Relaxed surfaces of Ti3BiTe (P21/m)

Miller indices refer to the conventional cell with roughly a = 7.2 Å, b = 3.7 Å, c = 8.1 Å, beta = 94.3°. A slab's termination, or an adsorbate's site, needn't be the most stable one. Unless it was free, the lattice is the bulk crystal's, which may come from another functional.

A (001) slab (8 Bi, 8 Te and 24 Ti atoms), relaxed in RPBE:
40
Lattice="3.7113 0 0 0 14.5644 0 0 0 29.138" pbc="T T F"
Te 0.928 1.49 7.318
Te 0.928 8.773 7.318
Ti 2.783 6.845 8.147
Ti 2.783 14.127 8.147
Bi 0.928 4.765 8.874
Bi 0.928 12.047 8.874
Ti 2.783 2.499 9.359
Ti 2.783 9.781 9.359
Ti 0.928 0.356 10.015
Ti 0.928 7.638 10.015
Ti 2.783 5.594 11.014
Ti 2.783 12.876 11.014
Ti 0.928 3.432 11.601
Ti 0.928 10.714 11.601
Bi 2.783 1.158 12.098
Bi 2.783 8.44 12.098
Ti 0.928 6.453 13.209
Ti 0.928 13.735 13.209
Te 2.783 4.387 13.622
Te 2.783 11.67 13.622
Te 0.928 0.801 15.516
Te 0.928 8.084 15.516
Ti 2.783 6.018 15.929
Ti 2.783 13.301 15.929
Bi 0.928 4.031 17.04
Bi 0.928 11.313 17.04
Ti 2.783 1.757 17.537
Ti 2.783 9.039 17.537
Ti 0.928 6.877 18.124
Ti 0.928 14.159 18.124
Ti 2.783 4.833 19.123
Ti 2.783 12.115 19.123
Ti 0.928 2.69 19.779
Ti 0.928 9.972 19.779
Bi 2.783 0.424 20.264
Bi 2.783 7.706 20.264
Ti 0.928 5.626 20.991
Ti 0.928 12.908 20.991
Te 2.783 3.698 21.82
Te 2.783 10.981 21.82

A (001) slab with CO2H added as an adsorbate (16 Bi, 1 C, 1 H, 2 O, 16 Te and 48 Ti atoms), relaxed in RPBE with the first 40 atoms held:
84
Lattice="7.4225 0 0 0 14.5644 0 0 0 29.138" pbc="T T F"
Te 0.928 1.49 6.068
Te 4.639 1.49 6.068
Te 0.928 8.773 6.068
Te 4.639 8.773 6.068
Ti 2.783 6.845 6.897
Ti 6.495 6.845 6.897
Ti 2.783 14.127 6.897
Ti 6.495 14.127 6.897
Bi 0.928 4.765 7.624
Bi 4.639 4.765 7.624
Bi 0.928 12.047 7.624
Bi 4.639 12.047 7.624
Ti 2.783 2.499 8.109
Ti 6.495 2.499 8.109
Ti 2.783 9.781 8.109
Ti 6.495 9.781 8.109
Ti 0.928 0.356 8.765
Ti 4.639 0.356 8.765
Ti 0.928 7.638 8.765
Ti 4.639 7.638 8.765
Ti 2.783 5.594 9.764
Ti 6.495 5.594 9.764
Ti 2.783 12.876 9.764
Ti 6.495 12.876 9.764
Ti 0.928 3.432 10.351
Ti 4.639 3.432 10.351
Ti 0.928 10.714 10.351
Ti 4.639 10.714 10.351
Bi 2.783 1.158 10.848
Bi 6.495 1.158 10.848
Bi 2.783 8.44 10.848
Bi 6.495 8.44 10.848
Ti 0.928 6.453 11.959
Ti 4.639 6.453 11.959
Ti 0.928 13.735 11.959
Ti 4.639 13.735 11.959
Te 2.783 4.387 12.372
Te 6.495 4.387 12.372
Te 2.783 11.67 12.372
Te 6.495 11.67 12.372
Te 0.926 0.825 14.26
Te 4.639 0.826 14.261
Te 0.92 8.085 14.253
Te 4.648 8.081 14.255
Ti 2.781 6.029 14.672
Ti 6.496 6.009 14.694
Ti 2.782 13.318 14.665
Ti 6.494 13.319 14.668
Bi 0.946 4.05 15.838
Bi 0.923 11.321 15.778
Bi 4.644 11.321 15.777
Bi 4.617 4.059 15.854
Ti 2.788 9.054 16.202
Ti 2.783 1.765 16.282
Ti 6.492 1.785 16.294
Ti 6.496 9.046 16.293
Ti 0.873 6.871 16.857
Ti 4.688 6.876 16.861
Ti 0.909 14.162 16.856
Ti 4.654 14.161 16.857
Ti 6.507 4.863 17.901
Ti 2.783 12.109 17.855
Ti 6.495 12.128 17.87
Ti 2.765 4.867 17.994
Ti 0.883 2.701 18.537
Ti 4.671 2.7 18.541
Ti 0.897 9.973 18.521
Ti 4.672 9.976 18.519
Bi 2.786 7.772 18.834
Bi 2.781 0.412 18.958
Bi 6.492 0.422 19.027
Bi 6.494 7.648 19.069
Ti 0.958 12.91 19.735
Ti 4.61 12.907 19.734
Ti 1.1 5.7 20.041
Ti 4.44 5.714 20.014
Te 2.782 10.953 20.548
Te 2.806 3.479 20.558
Te 6.489 3.82 20.587
Te 6.496 11.004 20.566
C 3.251 6.489 21.748
O 1.962 6.483 21.754
O 3.822 6.956 22.881
H 3.101 7.208 23.504

A (001) slab with CO2H added as an adsorbate (16 Bi, 1 C, 1 H, 2 O, 16 Te and 48 Ti atoms), relaxed in RPBE with the first 40 atoms held:
84
Lattice="7.4225 0 0 0 14.5644 0 0 0 29.138" pbc="T T F"
Te 0.928 1.49 6.068
Te 4.639 1.49 6.068
Te 0.928 8.773 6.068
Te 4.639 8.773 6.068
Ti 2.783 6.845 6.897
Ti 6.495 6.845 6.897
Ti 2.783 14.127 6.897
Ti 6.495 14.127 6.897
Bi 0.928 4.765 7.624
Bi 4.639 4.765 7.624
Bi 0.928 12.047 7.624
Bi 4.639 12.047 7.624
Ti 2.783 2.499 8.109
Ti 6.495 2.499 8.109
Ti 2.783 9.781 8.109
Ti 6.495 9.781 8.109
Ti 0.928 0.356 8.765
Ti 4.639 0.356 8.765
Ti 0.928 7.638 8.765
Ti 4.639 7.638 8.765
Ti 2.783 5.594 9.764
Ti 6.495 5.594 9.764
Ti 2.783 12.876 9.764
Ti 6.495 12.876 9.764
Ti 0.928 3.432 10.351
Ti 4.639 3.432 10.351
Ti 0.928 10.714 10.351
Ti 4.639 10.714 10.351
Bi 2.783 1.158 10.848
Bi 6.495 1.158 10.848
Bi 2.783 8.44 10.848
Bi 6.495 8.44 10.848
Ti 0.928 6.453 11.959
Ti 4.639 6.453 11.959
Ti 0.928 13.735 11.959
Ti 4.639 13.735 11.959
Te 2.783 4.387 12.372
Te 6.495 4.387 12.372
Te 2.783 11.67 12.372
Te 6.495 11.67 12.372
Te 0.922 8.093 14.248
Te 0.928 0.807 14.268
Te 4.64 0.808 14.265
Te 4.641 8.066 14.27
Ti 2.762 6.022 14.679
Ti 6.514 6.011 14.686
Ti 2.788 13.304 14.676
Ti 6.492 13.305 14.676
Bi 0.938 4.033 15.827
Bi 4.632 4.043 15.81
Bi 0.926 11.313 15.788
Bi 4.642 11.303 15.793
Ti 2.77 9.037 16.249
Ti 2.785 1.758 16.289
Ti 6.495 1.767 16.292
Ti 6.505 9.031 16.277
Ti 0.922 6.877 16.853
Ti 4.653 6.855 16.88
Ti 0.927 14.15 16.867
Ti 4.646 14.153 16.866
Ti 2.773 4.847 17.931
Ti 6.506 4.849 17.897
Ti 2.784 12.103 17.873
Ti 6.497 12.111 17.878
Ti 0.919 2.683 18.539
Ti 4.664 2.718 18.53
Ti 0.914 9.96 18.528
Ti 4.654 9.958 18.541
Bi 2.778 7.725 18.94
Bi 2.791 0.414 18.992
Bi 6.494 0.414 19.015
Bi 6.504 7.675 19.003
Ti 4.58 5.581 19.732
Ti 0.94 12.909 19.748
Ti 4.629 12.899 19.743
Ti 1.048 5.77 20.168
Te 2.747 3.584 20.563
Te 6.535 3.72 20.567
Te 2.782 10.964 20.568
Te 6.499 10.985 20.575
C 1.81 6.533 21.956
O 0.567 6.674 22.097
O 2.675 6.894 22.914
H 2.17 7.265 23.675

A (001) slab (16 Bi, 16 Te and 48 Ti atoms), relaxed in RPBE with the first 40 atoms held:
80
Lattice="7.4225 0 0 0 14.5644 0 0 0 29.138" pbc="T T F"
Te 0.928 1.49 6.068
Te 4.639 1.49 6.068
Te 0.928 8.773 6.068
Te 4.639 8.773 6.068
Ti 2.783 6.845 6.897
Ti 6.495 6.845 6.897
Ti 2.783 14.127 6.897
Ti 6.495 14.127 6.897
Bi 0.928 4.765 7.624
Bi 4.639 4.765 7.624
Bi 0.928 12.047 7.624
Bi 4.639 12.047 7.624
Ti 2.783 2.499 8.109
Ti 6.495 2.499 8.109
Ti 2.783 9.781 8.109
Ti 6.495 9.781 8.109
Ti 0.928 0.356 8.765
Ti 4.639 0.356 8.765
Ti 0.928 7.638 8.765
Ti 4.639 7.638 8.765
Ti 2.783 5.594 9.764
Ti 6.495 5.594 9.764
Ti 2.783 12.876 9.764
Ti 6.495 12.876 9.764
Ti 0.928 3.432 10.351
Ti 4.639 3.432 10.351
Ti 0.928 10.714 10.351
Ti 4.639 10.714 10.351
Bi 2.783 1.158 10.848
Bi 6.495 1.158 10.848
Bi 2.783 8.44 10.848
Bi 6.495 8.44 10.848
Ti 0.928 6.453 11.959
Ti 4.639 6.453 11.959
Ti 0.928 13.735 11.959
Ti 4.639 13.735 11.959
Te 2.783 4.387 12.372
Te 6.495 4.387 12.372
Te 2.783 11.67 12.372
Te 6.495 11.67 12.372
Te 0.927 0.807 14.263
Te 4.64 0.807 14.263
Te 0.928 8.09 14.262
Te 4.639 8.089 14.262
Ti 2.783 6.027 14.672
Ti 6.495 6.025 14.674
Ti 2.783 13.307 14.673
Ti 6.495 13.307 14.675
Bi 0.931 4.035 15.787
Bi 4.637 4.035 15.787
Bi 0.929 11.316 15.789
Bi 4.638 11.316 15.789
Ti 2.784 1.759 16.281
Ti 6.494 1.762 16.286
Ti 2.783 9.041 16.281
Ti 6.495 9.041 16.288
Ti 0.924 6.88 16.871
Ti 4.642 6.882 16.871
Ti 0.929 14.162 16.87
Ti 4.638 14.162 16.87
Ti 2.783 4.837 17.874
Ti 6.494 4.839 17.867
Ti 2.784 12.113 17.876
Ti 6.494 12.124 17.869
Ti 0.928 2.693 18.526
Ti 4.64 2.693 18.527
Ti 0.923 9.973 18.527
Ti 4.644 9.972 18.527
Bi 2.783 0.434 19.006
Bi 6.495 0.423 19.014
Bi 2.783 7.713 19.005
Bi 6.495 7.704 19.018
Ti 0.947 5.629 19.738
Ti 4.62 5.63 19.737
Ti 0.948 12.914 19.737
Ti 4.619 12.914 19.737
Te 2.784 3.693 20.569
Te 6.495 3.714 20.562
Te 2.783 10.97 20.57
Te 6.495 10.999 20.565

A (001) slab with CO2H added as an adsorbate (16 Bi, 1 C, 1 H, 2 O, 16 Te and 48 Ti atoms), relaxed in RPBE with the first 40 atoms held:
84
Lattice="7.4225 0 0 0 14.5644 0 0 0 29.138" pbc="T T F"
Te 0.928 1.49 6.068
Te 4.639 1.49 6.068
Te 0.928 8.773 6.068
Te 4.639 8.773 6.068
Ti 2.783 6.845 6.897
Ti 6.495 6.845 6.897
Ti 2.783 14.127 6.897
Ti 6.495 14.127 6.897
Bi 0.928 4.765 7.624
Bi 4.639 4.765 7.624
Bi 0.928 12.047 7.624
Bi 4.639 12.047 7.624
Ti 2.783 2.499 8.109
Ti 6.495 2.499 8.109
Ti 2.783 9.781 8.109
Ti 6.495 9.781 8.109
Ti 0.928 0.356 8.765
Ti 4.639 0.356 8.765
Ti 0.928 7.638 8.765
Ti 4.639 7.638 8.765
Ti 2.783 5.594 9.764
Ti 6.495 5.594 9.764
Ti 2.783 12.876 9.764
Ti 6.495 12.876 9.764
Ti 0.928 3.432 10.351
Ti 4.639 3.432 10.351
Ti 0.928 10.714 10.351
Ti 4.639 10.714 10.351
Bi 2.783 1.158 10.848
Bi 6.495 1.158 10.848
Bi 2.783 8.44 10.848
Bi 6.495 8.44 10.848
Ti 0.928 6.453 11.959
Ti 4.639 6.453 11.959
Ti 0.928 13.735 11.959
Ti 4.639 13.735 11.959
Te 2.783 4.387 12.372
Te 6.495 4.387 12.372
Te 2.783 11.67 12.372
Te 6.495 11.67 12.372
Te 0.927 0.822 14.262
Te 4.639 0.823 14.262
Te 0.923 8.083 14.255
Te 4.644 8.083 14.255
Ti 2.783 6.026 14.676
Ti 6.495 6.013 14.69
Ti 2.783 13.316 14.666
Ti 6.494 13.317 14.668
Bi 0.939 4.052 15.843
Bi 4.627 4.052 15.843
Bi 0.924 11.318 15.777
Bi 4.643 11.318 15.777
Ti 2.783 9.049 16.22
Ti 2.783 1.763 16.283
Ti 6.495 1.777 16.295
Ti 6.494 9.042 16.286
Ti 0.89 6.874 16.862
Ti 4.677 6.874 16.862
Ti 0.914 14.158 16.857
Ti 4.652 14.158 16.857
Ti 6.495 4.868 17.91
Ti 2.783 12.107 17.857
Ti 6.494 12.121 17.869
Ti 2.783 4.851 17.968
Ti 0.896 2.697 18.541
Ti 4.671 2.697 18.541
Ti 0.899 9.972 18.515
Ti 4.667 9.972 18.515
Bi 2.783 7.756 18.857
Bi 2.783 0.408 18.965
Bi 6.494 0.415 19.024
Bi 6.494 7.647 19.051
Ti 0.953 12.901 19.736
Ti 4.613 12.901 19.736
Ti 1.107 5.697 20.011
Ti 4.459 5.697 20.01
Te 2.783 10.949 20.55
Te 2.783 3.493 20.556
Te 6.495 3.798 20.572
Te 6.495 10.993 20.563
O 1.653 6.503 21.853
O 3.919 6.504 21.854
C 2.785 6.713 22.394
H 2.785 7.115 23.423
